Relaxed point defects in Ca11Al14O32 (C2)

Each is one defect in a periodic cell, named by the atoms that it adds and removes. Nearby atoms may have rearranged, and its site needn't be the most stable one. Unless it was free, the lattice is the bulk crystal's, which may come from another functional.

Sc in place of one Ca atom (Al14Ca10O32Sc, atomic moments summing to 0.2 μB), loosely relaxed in HSE06:
57
Lattice="0.0774 -5.9932 8.4852 0.0774 5.9932 8.4852 -8.4858 -5.9932 -0.0007" pbc="T T T"
Ca -3.112 -1.61 1.154
O -7.139 -5.794 1.896
O -6.103 -3.509 2.908
O -4.619 -1.268 2.959
Al -7.386 -4.646 3.18
O -2.715 0.717 3.864
Ca -4.177 -3.28 4.238
Al -4.179 -0.141 4.246
O -7.324 -5.322 4.783
Ca -7.448 -7.728 5.206
Ca -1.087 1.35 5.387
O -2.22 -3.456 5.546
O -3.786 -1.232 5.58
O -5.21 -3.854 6.28
Al -6.605 -4.869 6.352
Al -2.349 -1.885 6.373
O -0.937 -0.892 6.438
O -6.441 -6.444 7.12
O -3.602 -7.088 7.239
O -8.057 -4.253 7.168
Ca -5.35 -1.677 7.307
Al -5.241 -7.682 7.403
O -6.284 0.527 7.493
Ca -3.304 -4.69 7.589
O -3.038 -2.343 7.953
O -1.286 3.847 8.092
Ca -8.367 -6.319 8.489
Al 0.07 2.815 8.496
O -7.146 -2.022 8.784
O -5.341 -8.285 9.056
Ca -5.133 1.333 9.432
O -1.988 -5.426 9.505
Al -3.126 -1.697 9.578
O -4.736 -1.035 9.689
O -1.868 -0.494 9.85
O -0.28 1.712 9.815
Al -6.371 -1.45 10.286
Al -1.723 1.091 10.625
O -3.111 2.116 10.598
Al -6.005 -7.886 10.658
O -7.601 -7.16 10.759
O -2.552 -2.779 10.806
Al -2.017 -4.452 10.941
Ca -7.073 -4.603 11.543
O -0.4 -3.887 11.562
O -6.769 -2.389 11.642
Sc -0.953 -1.73 11.71
O -1.135 0.486 12.204
O -5.54 -5.286 13.134
O -1.42 -2.244 13.629
O -7.832 -4.083 13.848
Al -0.952 1.282 13.775
Al -6.226 -4.496 14.528
O -5.604 -2.902 14.771
Al -1.898 -1.44 15.098
O -1.245 0.198 15.101
Ca -8.326 -5.984 16.951

Lu in place of one Ca atom (Al14Ca10LuO32, charge +1), loosely relaxed in r2SCAN:
57
Lattice="0.0774 -5.9932 8.4852 0.0774 5.9932 8.4852 -8.4858 -5.9932 -0.0007" pbc="T T T"
Ca -3.089 -1.639 1.16
O -7.134 -5.82 1.898
O -6.125 -3.497 2.916
Al -7.38 -4.673 3.181
O -2.728 0.708 3.845
Ca -4.191 -3.27 4.241
Al -4.19 -0.136 4.241
O -7.294 -5.34 4.789
Ca -7.42 -7.723 5.18
Ca -1.106 1.337 5.388
O -2.236 -3.466 5.557
O -3.788 -1.238 5.556
O -5.199 -3.851 6.329
Al -6.602 -4.864 6.356
Al -2.352 -1.881 6.357
O -0.931 -0.896 6.414
O -6.401 -6.397 7.205
O -8.058 -4.263 7.171
O -3.59 -7.063 7.267
Ca -5.351 -1.636 7.28
Al -5.223 -7.678 7.406
Ca -3.235 -4.687 7.51
O -6.288 0.541 7.497
O -3.044 -2.336 7.933
O -1.262 3.877 8.139
Ca -8.397 -6.323 8.456
Al 0.075 2.814 8.491
O -7.1 -2.071 8.781
O -5.317 -8.296 9.051
Ca -5.125 1.327 9.423
O -2.058 -5.432 9.469
Al -3.134 -1.693 9.556
O -4.742 -1.04 9.672
O -0.268 1.705 9.806
O -1.885 -0.484 9.857
Al -6.361 -1.464 10.284
Al -5.993 -7.897 10.637
Al -1.725 1.115 10.614
O -3.118 2.131 10.602
O -7.529 -7.062 10.689
O -2.619 -2.838 10.744
Al -2.022 -4.478 10.92
O -4.557 -7.207 11.4
O -0.402 -3.942 11.531
Ca -7.168 -4.636 11.613
O -6.729 -2.448 11.621
Lu -0.964 -1.728 11.714
O -1.097 0.551 12.196
O -5.559 -5.287 13.133
O -1.432 -2.32 13.711
Al -0.944 1.302 13.788
O -7.828 -4.057 13.865
Al -6.218 -4.476 14.534
O -5.597 -2.876 14.757
Al -1.894 -1.455 15.134
O -1.227 0.185 15.085
Ca -8.328 -5.993 16.955

Lu in place of one Ca atom (Al14Ca10LuO32, charge -1), loosely relaxed in r2SCAN:
57
Lattice="0.0774 -5.9932 8.4852 0.0774 5.9932 8.4852 -8.4858 -5.9932 -0.0007" pbc="T T T"
Ca -3.082 -1.636 1.157
O -7.125 -5.809 1.893
O -6.123 -3.488 2.896
O -4.618 -1.232 2.921
Al -7.379 -4.66 3.172
O -2.727 0.714 3.842
Ca -4.19 -3.28 4.235
Al -4.184 -0.138 4.235
O -7.297 -5.326 4.781
Ca -7.437 -7.714 5.183
Ca -1.137 1.352 5.413
O -3.79 -1.251 5.543
O -2.231 -3.459 5.562
Al -6.595 -4.856 6.348
O -5.189 -3.851 6.312
Al -2.345 -1.867 6.354
O -0.917 -0.894 6.381
O -6.421 -6.414 7.16
O -8.046 -4.246 7.164
O -3.596 -7.048 7.258
Ca -5.347 -1.633 7.273
Al -5.225 -7.673 7.398
Ca -3.245 -4.676 7.537
O -6.295 0.533 7.478
O -3.044 -2.32 7.927
O -1.25 3.904 8.131
Ca -8.402 -6.331 8.448
Ca -8.404 -11.947 8.463
Al 0.077 2.828 8.484
O -7.101 -2.051 8.78
O -5.305 -8.282 9.044
Ca -5.108 1.338 9.385
O -2.035 -5.442 9.472
Al -3.13 -1.689 9.554
O -4.735 -1.03 9.678
O -0.274 1.719 9.798
O -1.871 -0.494 9.882
Al -6.355 -1.458 10.284
Al -5.99 -7.877 10.627
Al -1.73 1.127 10.606
O -3.123 2.139 10.618
O -7.518 -7.036 10.686
O -2.616 -2.832 10.747
Al -2.024 -4.476 10.912
O -0.408 -3.942 11.545
Ca -7.137 -4.622 11.574
O -6.729 -2.424 11.63
Lu -0.927 -1.719 11.712
O -1.087 0.564 12.187
O -5.544 -5.273 13.12
O -1.459 -2.31 13.696
O -7.818 -4.06 13.845
Al -0.939 1.31 13.781
Al -6.21 -4.475 14.524
O -5.596 -2.871 14.744
Al -1.903 -1.453 15.125
O -1.235 0.191 15.075

Lu in place of one Ca atom (Al14Ca10LuO32, atomic moments summing to 0.2 μB), loosely relaxed in r2SCAN:
57
Lattice="0.0774 -5.9932 8.4852 0.0774 5.9932 8.4852 -8.4858 -5.9932 -0.0007" pbc="T T T"
Ca -3.093 -1.641 1.16
O -7.133 -5.815 1.899
O -6.126 -3.497 2.91
O -4.629 -1.229 2.924
Al -7.384 -4.669 3.182
O -2.728 0.703 3.847
Ca -4.194 -3.275 4.243
Al -4.19 -0.14 4.244
O -7.303 -5.334 4.791
Ca -7.433 -7.721 5.186
Ca -1.137 1.338 5.418
O -2.237 -3.466 5.567
O -3.792 -1.25 5.552
O -5.2 -3.851 6.32
Al -6.602 -4.863 6.357
Al -2.353 -1.877 6.362
O -0.921 -0.909 6.405
O -6.418 -6.41 7.184
O -8.054 -4.253 7.171
O -3.597 -7.058 7.268
Ca -5.345 -1.634 7.287
Al -5.228 -7.678 7.406
Ca -3.252 -4.685 7.536
O -6.305 0.533 7.491
O -3.044 -2.333 7.937
O -1.256 3.895 8.143
Ca -8.404 -6.317 8.459
Ca 0.076 -5.98 8.474
Al 0.073 2.82 8.493
O -7.103 -2.062 8.784
O -5.318 -8.292 9.051
Ca -5.11 1.33 9.398
O -2.044 -5.439 9.476
Al -3.135 -1.692 9.56
O -4.74 -1.037 9.684
O -0.274 1.713 9.809
O -1.879 -0.493 9.879
Al -6.362 -1.462 10.287
Al -5.993 -7.891 10.637
Al -1.729 1.12 10.615
O -3.121 2.136 10.624
O -7.527 -7.057 10.693
O -2.617 -2.836 10.751
Al -2.027 -4.48 10.922
O -0.409 -3.943 11.545
Ca -7.151 -4.63 11.593
O -6.74 -2.433 11.63
Lu -0.945 -1.724 11.72
O -1.1 0.554 12.198
O -5.555 -5.285 13.131
O -1.441 -2.315 13.711
Al -0.946 1.302 13.79
O -7.827 -4.063 13.859
Al -6.217 -4.48 14.533
O -5.607 -2.876 14.757
Al -1.902 -1.458 15.137
O -1.237 0.186 15.087

Lu in place of one Ca atom (Al14Ca10LuO32, charge +1), loosely relaxed in HSE06:
57
Lattice="0.0774 -5.9932 8.4852 0.0774 5.9932 8.4852 -8.4858 -5.9932 -0.0007" pbc="T T T"
Ca -3.089 -1.641 1.159
O -7.134 -5.816 1.897
O -6.121 -3.498 2.915
Al -7.377 -4.673 3.183
O -2.727 0.711 3.847
Ca -4.191 -3.275 4.242
Al -4.189 -0.133 4.242
O -7.293 -5.339 4.789
Ca -7.424 -7.724 5.182
Ca -1.104 1.323 5.391
O -2.24 -3.466 5.557
O -3.793 -1.24 5.555
O -5.204 -3.851 6.33
Al -6.603 -4.865 6.358
Al -2.357 -1.883 6.359
O -0.938 -0.902 6.421
O -6.403 -6.395 7.207
O -8.059 -4.26 7.17
O -3.594 -7.065 7.267
Ca -5.35 -1.636 7.284
Al -5.227 -7.678 7.406
Ca -3.238 -4.687 7.507
O -6.288 0.543 7.495
O -3.047 -2.342 7.934
O -1.264 3.876 8.14
Ca -8.402 -6.32 8.451
Al 0.075 2.815 8.49
O -7.101 -2.069 8.779
O -5.31 -8.299 9.049
Ca -5.125 1.322 9.425
O -2.061 -5.433 9.47
Al -3.131 -1.692 9.553
O -4.74 -1.045 9.674
O -0.267 1.706 9.805
O -1.886 -0.481 9.855
Al -6.363 -1.462 10.283
Al -5.983 -7.898 10.635
Al -1.724 1.118 10.612
O -3.116 2.131 10.604
O -7.511 -7.057 10.676
O -2.612 -2.838 10.741
Al -2.022 -4.482 10.919
O -4.549 -7.208 11.4
O -0.401 -3.945 11.535
Ca -7.169 -4.629 11.616
O -6.734 -2.441 11.618
Lu -0.94 -1.721 11.711
O -1.103 0.553 12.197
O -5.555 -5.281 13.132
O -1.44 -2.327 13.72
Al -0.947 1.304 13.787
O -7.831 -4.059 13.861
Al -6.22 -4.475 14.533
O -5.604 -2.875 14.758
Al -1.896 -1.454 15.137
O -1.23 0.186 15.085
Ca -8.327 -5.995 16.956

Lu in place of one Ca atom (Al14Ca10LuO32, atomic moments summing to 0.2 μB), relaxed in HSE06:
57
Lattice="0.0774 -5.9932 8.4852 0.0774 5.9932 8.4852 -8.4858 -5.9932 -0.0007" pbc="T T T"
Ca -3.092 -1.668 1.151
O -7.133 -5.82 1.901
O -6.124 -3.491 2.92
Al -7.379 -4.669 3.183
O -2.727 0.705 3.843
Ca -4.2 -3.277 4.248
Al -4.187 -0.136 4.243
O -7.293 -5.334 4.791
Ca -7.443 -7.717 5.18
O -3.797 -1.28 5.525
Ca -1.2 1.341 5.475
O -2.248 -3.48 5.569
O -5.203 -3.854 6.34
Al -6.609 -4.859 6.36
Al -2.358 -1.883 6.358
O -0.902 -0.96 6.393
O -6.412 -6.39 7.212
O -8.056 -4.25 7.177
O -3.602 -7.052 7.262
Ca -5.331 -1.603 7.29
Al -5.233 -7.678 7.405
Ca -3.24 -4.687 7.512
O -6.344 0.533 7.482
O -3.034 -2.348 7.94
O -1.225 3.938 8.161
Ca 0.041 -0.307 8.431
Al 0.073 2.824 8.495
O -7.082 -2.079 8.783
O -5.314 -8.292 9.049
Ca -5.059 1.325 9.35
O -2.069 -5.433 9.471
Al -3.125 -1.687 9.555
O -4.736 -1.053 9.687
O -0.266 1.72 9.817
O -1.866 -0.506 9.905
Al -6.361 -1.461 10.287
Al -5.987 -7.897 10.634
Al -1.728 1.121 10.611
O -7.511 -7.048 10.68
O -2.62 -2.841 10.747
O -3.105 2.148 10.678
Al -2.024 -4.483 10.92
O -4.553 -7.196 11.389
O -0.404 -3.942 11.519
Ca -7.18 -4.633 11.619
O -6.734 -2.443 11.622
Lu -0.925 -1.727 11.711
O -1.094 0.553 12.198
O -5.556 -5.283 13.131
O -1.427 -2.3 13.717
O -7.833 -4.064 13.846
Al -0.95 1.299 13.789
Al -6.221 -4.474 14.533
O -5.647 -2.857 14.755
Al -1.901 -1.462 15.149
O -1.241 0.189 15.089
Ca 0.154 0.002 16.961

Y in place of one Ca atom (Al14Ca10O32Y, charge +1), loosely relaxed in r2SCAN:
57
Lattice="0.0774 -5.9932 8.4852 0.0774 5.9932 8.4852 -8.4858 -5.9932 -0.0007" pbc="T T T"
Ca -3.086 -1.64 1.164
O -7.128 -5.819 1.894
O -6.14 -3.488 2.917
Al -7.379 -4.682 3.181
O -2.737 0.704 3.843
Ca -4.195 -3.271 4.24
Al -4.197 -0.138 4.242
O -7.287 -5.345 4.788
Ca -7.415 -7.722 5.182
Ca -1.111 1.315 5.389
O -2.242 -3.464 5.562
O -3.791 -1.236 5.557
O -5.198 -3.85 6.33
Al -6.6 -4.865 6.356
Al -2.355 -1.879 6.357
O -0.931 -0.898 6.413
O -6.4 -6.399 7.203
O -8.056 -4.262 7.168
O -3.591 -7.058 7.276
Ca -5.349 -1.634 7.28
Al -5.221 -7.679 7.406
Ca -3.236 -4.686 7.509
O -6.287 0.542 7.497
O -3.046 -2.334 7.931
O -1.257 3.886 8.153
Ca -8.396 -6.316 8.454
Al -8.407 -3.176 8.487
O -7.094 -2.073 8.78
O -5.31 -8.301 9.048
Ca -5.126 1.327 9.42
O -2.06 -5.44 9.462
Al -3.134 -1.693 9.553
O -4.739 -1.039 9.671
O -0.271 1.709 9.801
O -1.892 -0.477 9.855
Al -6.357 -1.464 10.283
Al -5.985 -7.892 10.629
Al -1.728 1.126 10.608
O -3.126 2.133 10.6
O -7.503 -7.03 10.661
O -2.625 -2.853 10.729
Al -2.031 -4.492 10.915
O -4.551 -7.212 11.4
O -0.41 -3.975 11.534
Ca -7.172 -4.627 11.61
O -6.727 -2.442 11.622
Y -0.946 -1.726 11.742
O -1.094 0.585 12.194
O -5.568 -5.292 13.131
O -1.452 -2.356 13.745
Al -0.943 1.314 13.792
O -7.828 -4.047 13.874
Al -6.217 -4.475 14.534
O -5.588 -2.878 14.754
Al -1.897 -1.459 15.15
O -1.225 0.179 15.075
Ca -8.327 -5.993 16.954

Y in place of one Ca atom (Al14Ca10O32Y, charge -1), loosely relaxed in r2SCAN:
57
Lattice="0.0774 -5.9932 8.4852 0.0774 5.9932 8.4852 -8.4858 -5.9932 -0.0007" pbc="T T T"
Ca -3.081 -1.651 1.157
O -7.12 -5.822 1.884
O -6.137 -3.491 2.893
O -4.614 -1.247 2.915
Al -7.377 -4.682 3.168
O -2.737 0.699 3.835
Ca -4.195 -3.292 4.231
Al -4.191 -0.152 4.23
O -7.286 -5.346 4.776
Ca -7.432 -7.727 5.178
Ca -1.14 1.32 5.407
O -3.794 -1.262 5.538
O -2.236 -3.469 5.561
Al -6.593 -4.87 6.344
O -5.188 -3.864 6.311
Al -2.348 -1.877 6.35
O -0.92 -0.905 6.374
O -6.421 -6.427 7.158
O -8.046 -4.259 7.157
O -3.597 -7.054 7.262
Ca -5.348 -1.645 7.267
Al -5.223 -7.685 7.394
Ca -3.244 -4.683 7.532
O -6.29 0.524 7.472
O -3.048 -2.329 7.921
O -1.247 3.899 8.139
Ca -8.402 -6.339 8.44
Ca -8.4 -11.954 8.456
Al -8.405 -3.174 8.475
O -7.096 -2.065 8.774
O -5.297 -8.3 9.037
Ca -5.109 1.324 9.38
O -2.039 -5.462 9.462
Al -3.128 -1.7 9.547
O -4.732 -1.042 9.675
O -0.275 1.712 9.788
O -1.877 -0.496 9.869
Al -6.351 -1.47 10.277
Al -5.982 -7.886 10.615
Al -1.731 1.123 10.595
O -3.128 2.128 10.613
O -7.491 -7.014 10.66
O -2.62 -2.858 10.729
Al -2.03 -4.5 10.904
O -0.414 -3.988 11.547
Ca -7.142 -4.63 11.568
O -6.729 -2.433 11.624
Y -0.915 -1.732 11.732
O -1.084 0.583 12.181
O -5.55 -5.286 13.113
O -1.482 -2.356 13.724
O -7.818 -4.064 13.849
Al -0.938 1.309 13.782
Al -6.208 -4.484 14.519
O -5.587 -2.882 14.736
Al -1.907 -1.468 15.136
O -1.234 0.172 15.062

Y in place of one Ca atom (Al14Ca10O32Y, atomic moments summing to 0.2 μB), loosely relaxed in r2SCAN:
57
Lattice="0.0774 -5.9932 8.4852 0.0774 5.9932 8.4852 -8.4858 -5.9932 -0.0007" pbc="T T T"
Ca -3.088 -1.643 1.163
O -7.123 -5.817 1.893
O -6.139 -3.486 2.911
O -4.624 -1.233 2.922
Al -7.379 -4.679 3.18
O -2.736 0.699 3.843
Ca -4.195 -3.278 4.241
Al -4.194 -0.143 4.242
O -7.291 -5.341 4.789
Ca -7.425 -7.72 5.185
Ca -1.138 1.319 5.416
O -2.239 -3.464 5.568
O -3.794 -1.251 5.55
O -5.197 -3.85 6.32
Al -6.598 -4.864 6.356
Al -2.353 -1.876 6.359
O -0.919 -0.91 6.399
O -6.414 -6.411 7.183
O -8.051 -4.255 7.168
O -3.595 -7.055 7.272
Ca -5.344 -1.633 7.284
Al -5.224 -7.68 7.404
Ca -3.249 -4.684 7.531
O -6.301 0.535 7.489
O -3.044 -2.333 7.932
O -1.252 3.898 8.154
Ca -8.405 -11.974 8.471
Ca -8.402 -6.314 8.452
Al 0.077 2.821 8.488
O -7.097 -2.065 8.78
O -5.309 -8.299 9.046
Ca -5.109 1.326 9.396
O -2.046 -5.448 9.466
Al -3.131 -1.694 9.555
O -4.736 -1.039 9.679
O -0.275 1.716 9.803
O -1.884 -0.486 9.873
Al -6.356 -1.464 10.284
Al -5.986 -7.887 10.626
Al -1.733 1.129 10.606
O -3.128 2.138 10.62
O -7.502 -7.025 10.665
O -2.623 -2.853 10.734
Al -2.032 -4.494 10.915
O -0.413 -3.98 11.544
Ca -7.15 -4.622 11.587
O -6.733 -2.431 11.629
Y -0.932 -1.728 11.743
O -1.094 0.584 12.192
O -5.562 -5.291 13.127
O -1.457 -2.35 13.74
Al -0.943 1.312 13.792
O -7.824 -4.055 13.863
Al -6.214 -4.479 14.531
O -5.596 -2.876 14.75
Al -1.902 -1.462 15.149
O -1.231 0.178 15.075

Y in place of one Ca atom (Al14Ca10O32Y, charge +1), relaxed in HSE06:
57
Lattice="0.0774 -5.9932 8.4852 0.0774 5.9932 8.4852 -8.4858 -5.9932 -0.0007" pbc="T T T"
Ca -3.087 -1.641 1.163
O -7.129 -5.816 1.893
O -6.134 -3.488 2.918
Al -7.376 -4.679 3.182
O -2.735 0.709 3.845
Ca -4.196 -3.273 4.242
Al -4.195 -0.134 4.242
O -7.286 -5.344 4.788
Ca -7.416 -7.723 5.182
Ca -1.108 1.309 5.391
O -2.244 -3.465 5.561
O -3.795 -1.238 5.557
O -5.203 -3.852 6.331
Al -6.602 -4.866 6.357
Al -2.359 -1.881 6.359
O -0.938 -0.902 6.419
O -6.403 -6.398 7.206
O -8.058 -4.26 7.168
O -3.593 -7.061 7.273
Ca -5.348 -1.635 7.285
Al -5.225 -7.679 7.405
Ca -3.238 -4.687 7.506
O -6.287 0.544 7.494
O -3.048 -2.34 7.933
O -1.259 3.884 8.15
Ca -8.4 -6.314 8.451
Al 0.077 2.817 8.488
O -7.096 -2.071 8.778
O -5.307 -8.303 9.048
Ca -5.127 1.323 9.424
O -2.061 -5.437 9.466
Al -3.131 -1.693 9.552
O -4.738 -1.044 9.674
O -0.271 1.709 9.8
O -1.89 -0.477 9.856
Al -6.36 -1.462 10.281
Al -5.979 -7.892 10.63
Al -1.727 1.124 10.609
O -3.123 2.131 10.604
O -7.496 -7.033 10.658
O -2.614 -2.846 10.732
Al -2.027 -4.49 10.916
O -4.545 -7.211 11.401
O -0.407 -3.969 11.538
Ca -7.173 -4.623 11.614
O -6.733 -2.438 11.619
Y -0.931 -1.723 11.729
O -1.1 0.575 12.194
O -5.564 -5.285 13.129
O -1.455 -2.351 13.74
Al -0.946 1.312 13.789
O -7.831 -4.051 13.868
Al -6.219 -4.475 14.533
O -5.595 -2.876 14.756
Al -1.899 -1.458 15.148
O -1.227 0.18 15.076
Ca -8.326 -5.996 16.954

Y in place of one Ca atom (Al14Ca10O32Y, atomic moments summing to 0.2 μB), relaxed in HSE06:
57
Lattice="0.0774 -5.9932 8.4852 0.0774 5.9932 8.4852 -8.4858 -5.9932 -0.0007" pbc="T T T"
Ca -3.086 -1.673 1.152
O -7.122 -5.816 1.893
O -6.137 -3.483 2.918
Al -7.376 -4.677 3.181
O -2.733 0.701 3.841
Ca -4.203 -3.28 4.248
Al -4.191 -0.139 4.243
O -7.284 -5.339 4.788
Ca -7.433 -7.717 5.181
O -3.798 -1.278 5.527
Ca -1.193 1.322 5.467
O -2.248 -3.475 5.566
O -5.202 -3.853 6.34
Al -6.603 -4.863 6.357
Al -2.357 -1.882 6.357
O -0.903 -0.954 6.388
O -6.409 -6.396 7.208
O -8.05 -4.252 7.173
O -3.6 -7.05 7.267
Ca -5.329 -1.602 7.288
Al -5.228 -7.682 7.401
Ca -3.235 -4.686 7.505
O -6.34 0.536 7.483
O -3.037 -2.347 7.936
O -1.226 3.934 8.166
Ca 0.045 -0.306 8.427
Al 0.075 2.823 8.491
O -7.08 -2.08 8.78
O -5.309 -8.297 9.045
Ca -5.058 1.322 9.35
O -2.07 -5.442 9.468
Al -3.123 -1.687 9.55
O -4.733 -1.053 9.685
O -0.265 1.718 9.81
O -1.868 -0.5 9.898
Al -6.357 -1.461 10.283
Al -5.979 -7.892 10.626
Al -1.73 1.128 10.605
O -7.492 -7.028 10.654
O -2.623 -2.852 10.732
O -3.114 2.145 10.671
Al -2.027 -4.493 10.916
O -4.545 -7.203 11.389
O -0.406 -3.968 11.524
Ca -7.175 -4.623 11.613
O -6.732 -2.436 11.62
Y -0.92 -1.726 11.728
O -1.09 0.573 12.192
O -5.561 -5.287 13.125
O -1.436 -2.329 13.739
Al -0.947 1.307 13.788
O -7.831 -4.058 13.851
Al -6.218 -4.475 14.529
O -5.632 -2.863 14.75
O -1.234 0.182 15.079
Al -1.902 -1.465 15.156
Ca 0.153 0.001 16.961

Rh in place of one Ca atom (Al14Ca10O32Rh, charge +1, atomic moments summing to 1.9 μB), loosely relaxed in r2SCAN:
57
Lattice="0.0774 -5.9932 8.4852 0.0774 5.9932 8.4852 -8.4858 -5.9932 -0.0007" pbc="T T T"
Ca -3.091 -1.601 1.2
O -7.147 -5.82 1.924
O -3.124 -3.762 2.229
O -6.077 -3.53 2.936
Al -7.348 -4.673 3.219
Al -4.173 -0.105 4.225
Ca -4.188 -3.261 4.261
O -7.29 -5.365 4.817
Ca -7.443 -7.752 5.158
Ca -1.114 1.269 5.398
O -2.231 -3.531 5.536
O -3.747 -1.24 5.513
Al -2.339 -1.931 6.333
Al -6.617 -4.871 6.393
O -5.219 -3.848 6.354
O -0.909 -0.957 6.354
O -8.097 -4.274 7.178
O -3.618 -7.082 7.271
O -6.419 -6.382 7.274
Ca -5.339 -1.641 7.287
Al -5.26 -7.681 7.437
Ca -3.231 -4.689 7.515
O -6.284 0.542 7.515
O -3.036 -2.368 7.914
O -1.308 3.83 8.123
Ca -0.001 -0.349 8.441
Al 0.055 2.802 8.51
O -7.137 -2.053 8.772
O -5.336 -8.319 9.076
O -2.104 -0.162 9.434
Ca -5.041 1.284 9.446
O -2.016 -5.331 9.483
Al -3.081 -1.596 9.506
O -4.754 -1.098 9.668
O -0.217 1.711 9.861
Al -6.376 -1.475 10.28
Al -1.73 1.106 10.578
Al -6.026 -7.94 10.657
O -7.629 -7.163 10.729
O -2.41 -2.64 10.722
Al -1.974 -4.336 10.922
O -4.624 -7.149 11.385
Ca -7.131 -4.655 11.607
O -0.356 -3.87 11.636
O -6.728 -2.467 11.614
Rh -0.709 -1.786 11.944
O -1.129 0.369 12.144
O -2.663 -5.203 12.282
O -5.522 -5.255 13.159
O -1.489 -2.35 13.663
Al -0.963 1.204 13.73
O -7.849 -4.135 13.811
Al -6.24 -4.486 14.545
O -5.677 -2.867 14.79
Al -1.931 -1.475 15.132
O -1.232 0.133 15.068
Ca -8.32 -5.983 16.95

Rh in place of one Ca atom (Al14Ca10O32Rh, charge -1), loosely relaxed in r2SCAN:
57
Lattice="0.0774 -5.9932 8.4852 0.0774 5.9932 8.4852 -8.4858 -5.9932 -0.0007" pbc="T T T"
Ca -2.993 -1.668 1.209
O -7.24 -5.771 1.775
O -6.165 -3.472 2.852
O -4.601 -1.237 2.935
Al -7.419 -4.664 3.129
O -2.756 0.708 3.82
Ca -4.203 -3.292 4.243
Al -4.205 -0.13 4.245
O -7.222 -5.345 4.734
Ca -7.412 -7.689 5.222
Ca -1.138 1.421 5.395
O -2.242 -3.471 5.635
O -3.805 -1.235 5.554
Al -6.584 -4.884 6.333
O -5.194 -3.856 6.309
Al -2.375 -1.858 6.377
O -0.942 -0.893 6.403
O -6.379 -6.439 7.147
O -8.045 -4.315 7.15
O -3.535 -6.956 7.274
Ca -5.413 -1.667 7.275
Al -5.141 -7.658 7.396
O -6.419 0.481 7.486
Ca -3.101 -4.638 7.607
O -3.122 -2.271 7.93
O -1.395 3.612 8.154
Ca -8.405 -6.339 8.486
Rh 0.077 -5.531 8.487
Al -8.407 -3.225 8.485
O -6.931 -2.383 8.817
O -5.206 -8.265 9.043
Ca -5.227 1.357 9.359
O -1.915 -5.506 9.486
Al -3.188 -1.663 9.576
O -4.793 -0.959 9.697
O -1.947 -0.445 9.823
O -0.284 1.68 9.822
Al -6.454 -1.433 10.216
Al -5.953 -7.851 10.595
O -7.384 -6.884 10.566
O -2.722 -2.931 10.636
Al -1.745 1.11 10.636
O -3.137 2.137 10.658
Al -1.981 -4.481 10.907
Ca -7.192 -4.57 11.574
O -0.44 -3.984 11.635
O -6.8 -2.319 11.639
Ca -0.917 -1.695 11.747
O -1.11 0.649 12.236
O -5.58 -5.29 13.153
O -7.814 -3.985 13.822
O -1.444 -2.319 13.817
Al -0.912 1.329 13.842
Al -6.275 -4.484 14.553
O -5.534 -2.935 14.825
Al -1.796 -1.433 15.239
O -1.088 0.223 15.197

Rh in place of one Ca atom (Al14Ca10O32Rh, charge -3), loosely relaxed in r2SCAN:
57
Lattice="0.0774 -5.9932 8.4852 0.0774 5.9932 8.4852 -8.4858 -5.9932 -0.0007" pbc="T T T"
Ca -2.965 -1.754 1.28
O -7.136 -5.85 1.901
O -3.275 -3.935 2.338
O -6.171 -3.47 2.782
O -4.557 -1.302 2.952
Al -7.404 -4.64 3.128
Al -4.259 -0.142 4.234
Ca -4.332 -3.275 4.265
O -7.239 -5.24 4.744
Ca -7.425 -7.671 5.271
Ca -1.129 1.34 5.34
O -2.357 -3.523 5.578
O -3.907 -1.241 5.569
O -1.036 -0.92 5.906
Al -2.401 -1.876 6.259
Al -6.674 -4.795 6.374
O -5.252 -3.797 6.385
O -6.397 -6.39 6.98
O -8.114 -4.085 7.053
O -3.657 -6.975 7.251
Ca -5.379 -1.656 7.328
O -6.314 0.493 7.494
Al -5.271 -7.658 7.591
Ca -3.32 -4.7 7.598
O -3.028 -2.266 7.873
O -1.3 3.91 8.125
Al 0.01 2.791 8.493
Ca 0.056 5.957 8.464
O -7.163 -2.075 8.804
Rh -6.995 -6.365 9.001
O -4.873 -8.584 9.067
O -2.022 -5.521 9.491
Al -3.129 -1.69 9.524
Ca -5.054 1.235 9.507
O -4.791 -1.136 9.633
O -2.074 -0.396 9.919
O -0.453 2.017 9.967
Al -6.396 -1.506 10.3
Al -5.894 -7.836 10.466
O -2.733 -2.95 10.6
Al -1.756 1.117 10.689
Al -2.071 -4.506 10.904
O -7.363 -6.939 11.027
Ca -7.21 -4.663 11.545
O -0.462 -4.053 11.514
O -6.693 -2.422 11.691
Ca -0.941 -1.706 11.702
O -1.057 0.621 12.238
O -2.752 -5.259 12.317
O -5.586 -5.236 13.157
O -1.632 -2.403 13.764
Al -0.98 1.325 13.819
O -7.877 -4.011 13.987
Al -6.248 -4.447 14.576
O -5.612 -2.881 14.898
Al -1.986 -1.454 15.136
O -1.258 0.18 15.098
